Relaxed crystal structures

Pt5Al2 (Ibam), relaxed in r2SCAN:
{"group": "Ibam", "cell": {"a": 6.305, "b": 12.095, "c": 5.513}, "sites": [["Pt", "4a", 0, 0, 0.25], ["Pt", "8g", 0, 0.2295, 0.25], ["Al", "8j", 0.2291, 0.3755, 0], ["Pt", "8j", 0.1595, 0.5861, 0]]}

Mg2Pt5 (Ibam), relaxed in r2SCAN:
{"group": "Ibam", "cell": {"a": 6.864, "b": 12.079, "c": 5.49}, "sites": [["Pt", "4a", 0, 0, 0.25], ["Pt", "8g", 0, 0.2365, 0.25], ["Mg", "8j", 0.1779, 0.4029, 0], ["Pt", "8j", 0.2234, 0.6203, 0]]}

Pt5Zn2 (Ibam), relaxed in r2SCAN:
{"group": "Ibam", "cell": {"a": 6.449, "b": 11.991, "c": 5.482}, "sites": [["Pt", "4a", 0, 0, 0.25], ["Pt", "8g", 0, 0.2289, 0.25], ["Zn", "8j", 0.2111, 0.3813, 0], ["Pt", "8j", 0.1853, 0.5991, 0]]}

Pt5Ga2 (Ibam), relaxed in r2SCAN:
{"group": "Ibam", "cell": {"a": 6.316, "b": 12.119, "c": 5.575}, "sites": [["Pt", "4a", 0, 0, 0.25], ["Pt", "8g", 0, 0.2293, 0.25], ["Ga", "8j", 0.2261, 0.3757, 0], ["Pt", "8j", 0.1649, 0.588, 0]]}

NiPt4Ga2 (Ibam), relaxed in r2SCAN:
{"group": "Ibam", "cell": {"a": 6.198, "b": 11.901, "c": 5.51}, "sites": [["Ni", "4a", 0, 0, 0.25], ["Pt", "8g", 0, 0.2247, 0.25], ["Ga", "8j", 0.2203, 0.3778, 0], ["Pt", "8j", 0.184, 0.5856, 0]]}

RuPt4Ga2 (Ibam), relaxed in r2SCAN:
{"group": "Ibam", "cell": {"a": 6.451, "b": 11.996, "c": 5.44}, "sites": [["Ru", "4a", 0, 0, 0.25], ["Pt", "8g", 0, 0.2292, 0.25], ["Ga", "8j", 0.217, 0.3762, 0], ["Pt", "8j", 0.1797, 0.5893, 0]]}

CoPt4Ga2 (Ibam), relaxed in r2SCAN:
{"group": "Ibam", "cell": {"a": 6.413, "b": 11.796, "c": 5.468}, "sites": [["Co", "4a", 0, 0, 0.25], ["Pt", "8g", 0, 0.2235, 0.25], ["Ga", "8j", 0.2112, 0.3698, 0], ["Pt", "8j", 0.1841, 0.5796, 0]]}

Rh3Pt2Ga2 (Ibam), relaxed in r2SCAN:
{"group": "Ibam", "cell": {"a": 6.18, "b": 11.892, "c": 5.572}, "sites": [["Rh", "4a", 0, 0, 0.25], ["Rh", "8g", 0, 0.23, 0.25], ["Ga", "8j", 0.2168, 0.3794, 0], ["Pt", "8j", 0.189, 0.6006, 0]]}

RhPt4Ga2 (Ibam), relaxed in r2SCAN:
{"group": "Ibam", "cell": {"a": 6.291, "b": 12.078, "c": 5.52}, "sites": [["Rh", "4a", 0, 0, 0.25], ["Pt", "8g", 0, 0.2291, 0.25], ["Ga", "8j", 0.2265, 0.378, 0], ["Pt", "8j", 0.1705, 0.5884, 0]]}

FePt4Ga2 (Ibam), relaxed in r2SCAN:
{"group": "Ibam", "cell": {"a": 6.637, "b": 11.665, "c": 5.416}, "sites": [["Fe", "4a", 0, 0, 0.25], ["Pt", "8g", 0, 0.2218, 0.25], ["Ga", "8j", 0.2075, 0.3645, 0], ["Pt", "8j", 0.1828, 0.5761, 0]]}

MnPt4Ga2 (Ibam), relaxed in r2SCAN:
{"group": "Ibam", "cell": {"a": 6.603, "b": 11.774, "c": 5.474}, "sites": [["Mn", "4a", 0, 0, 0.25], ["Pt", "8g", 0, 0.2241, 0.25], ["Ga", "8j", 0.2091, 0.3636, 0], ["Pt", "8j", 0.182, 0.5743, 0]]}

CrPt4Ga2 (Ibam), relaxed in r2SCAN:
{"group": "Ibam", "cell": {"a": 6.644, "b": 11.743, "c": 5.444}, "sites": [["Cr", "4a", 0, 0, 0.25], ["Pt", "8g", 0, 0.2268, 0.25], ["Ga", "8j", 0.2135, 0.365, 0], ["Pt", "8j", 0.1806, 0.5758, 0]]}

CrPt4Ga2 (P-1), relaxed in r2SCAN:
{"group": "P-1", "cell": {"a": 5.495, "b": 6.45, "c": 6.662, "alpha": 66.7, "beta": 85.98, "gamma": 77.93}, "sites": [["Cr", "2i", 0.2505, 0.4904, 0.0032], ["Pt", "2i", 0.051, 0.3125, 0.7564], ["Pt", "2i", 0.0978, 0.766, 0.6035], ["Pt", "2i", 0.4122, 0.9095, 0.821], ["Pt", "2i", 0.4541, 0.6469, 0.2722], ["Ga", "2i", 0.1386, 0.0437, 0.1558], ["Ga", "2i", 0.3529, 0.248, 0.4441]]}

CrPt4Ga2 (P2/m), relaxed in r2SCAN:
{"group": "P2/m", "cell": {"a": 6.254, "b": 3.746, "c": 8.903, "beta": 97.73}, "sites": [["Pt", "1a", 0, 0, 0], ["Ga", "2m", 0.4142, 0, 0.1427], ["Ga", "2m", 0.8674, 0, 0.2842], ["Cr", "2m", 0.2913, 0, 0.4322], ["Pt", "1f", 0, 0.5, 0.5], ["Pt", "2n", 0.146, 0.5, 0.2179], ["Pt", "2n", 0.572, 0.5, 0.3588], ["Pt", "2n", 0.7056, 0.5, 0.0764]]}

CrPt4Ga2 (Pnma), relaxed in r2SCAN:
{"group": "Pnma", "cell": {"a": 5.443, "b": 4.086, "c": 18.64}, "sites": [["Pt", "4c", 0.0415, 0.25, 0.0938], ["Pt", "4c", 0.0373, 0.25, 0.3783], ["Cr", "4c", 0.1158, 0.25, 0.2403], ["Pt", "4c", 0.1453, 0.25, 0.8138], ["Pt", "4c", 0.1687, 0.25, 0.529], ["Ga", "4c", 0.1607, 0.25, 0.6737], ["Ga", "4c", 0.1921, 0.25, 0.9555]]}
